Relaxed surfaces of Al3Ga4K8MnO20H4 (P1)

Miller indices refer to the conventional cell with roughly a = 5.5 Å, b = 5.5 Å, c = 19.5 Å, alpha = 85.0°, beta = 83.9°, gamma = 90.3°. A slab's termination, or an adsorbate's site, needn't be the most stable one. Unless it was free, the lattice is the bulk crystal's, which may come from another functional.

A (001) slab (3 Al, 4 Ga, 4 H, 8 K, 1 Mn and 20 O atoms), relaxed in r2SCAN with the first 22 atoms held:
40
Lattice="5.4879 0 0 -0.0456 5.4937 0 0 0 33.9847" pbc="T T F"
O 1.654 0.686 12.394
K 4.879 2.01 13.063
Ga 2.338 4.626 13.075
O 3.911 5.199 13.854
O 1.149 3.892 14.271
K 2.165 1.567 15.078
Ga 5.088 4.503 15.073
O 4.317 2.995 15.799
O 0.157 0.244 16.332
Ga 4.835 1.743 17.042
K 2.225 4.27 17.056
O 3.258 1.119 17.764
O 0.513 2.43 18.282
Ga 2.076 1.756 19.02
K 4.915 4.719 18.968
O 2.803 3.224 19.854
O 1.613 0.358 20.106
Al 2.292 4.499 20.934
K 4.973 1.966 21.143
O 3.853 4.945 21.706
H 0.247 4.447 22.018
O 1.097 3.999 22.154
H 5.421 0.569 7.397
H 4.795 3.953 8.19
O 5.349 0.364 8.332
O 4.303 3.127 8.285
K 2.194 4.516 9.055
Al 4.813 1.792 9.307
O 3.455 1.176 10.217
O 0.66 2.282 10.313
Al 2.142 1.862 11.168
K 5.053 4.699 11.215
O 2.779 3.379 11.81
H 3.805 5.028 22.667
O 4.169 2.205 23.744
O 4.091 5.237 24.637
K 0.939 3.766 24.795
Mn 3.792 1.274 24.987
O 2.23 1.397 25.296
O 4.64 1.752 26.236

A (001) slab (3 Al, 4 Ga, 4 H, 8 K, 1 Mn and 20 O atoms), relaxed in r2SCAN with the first 21 atoms held:
40
Lattice="5.4879 0 0 -0.0456 5.4937 0 0 0 34.1672" pbc="T T F"
O 5.332 0.091 12.286
K 2.4 4.379 12.776
Al 4.85 1.666 13.014
O 3.441 1.196 13.922
O 0.651 2.282 14.014
Al 2.129 1.857 14.882
K 5.108 4.669 14.963
O 2.765 3.379 15.523
O 1.654 0.686 16.115
K 4.879 2.01 16.784
Ga 2.338 4.626 16.796
O 3.911 5.199 17.575
O 1.149 3.892 17.992
K 2.165 1.567 18.799
Ga 5.088 4.503 18.794
O 4.317 2.995 19.52
O 0.157 0.244 20.053
Ga 4.835 1.743 20.763
K 2.225 4.27 20.777
O 3.258 1.119 21.485
O 0.513 2.43 22.003
O 2.153 0.037 7.753
O 5.28 5.095 8.877
O 1.655 3.293 9.017
Mn 1.368 4.863 8.979
K 3.971 1.927 9.285
O 1.964 0.058 10.329
H 0.433 0.199 11.528
O 4.457 2.836 11.742
H 4.864 3.713 11.805
Ga 2.077 1.769 22.739
K 4.923 4.699 22.688
O 2.835 3.244 23.548
O 1.614 0.384 23.84
Al 2.206 4.463 24.634
K 4.857 1.85 24.861
O 0.917 3.815 25.639
O 3.663 4.898 25.606
H 0.123 4.349 25.767
H 3.46 4.995 26.539
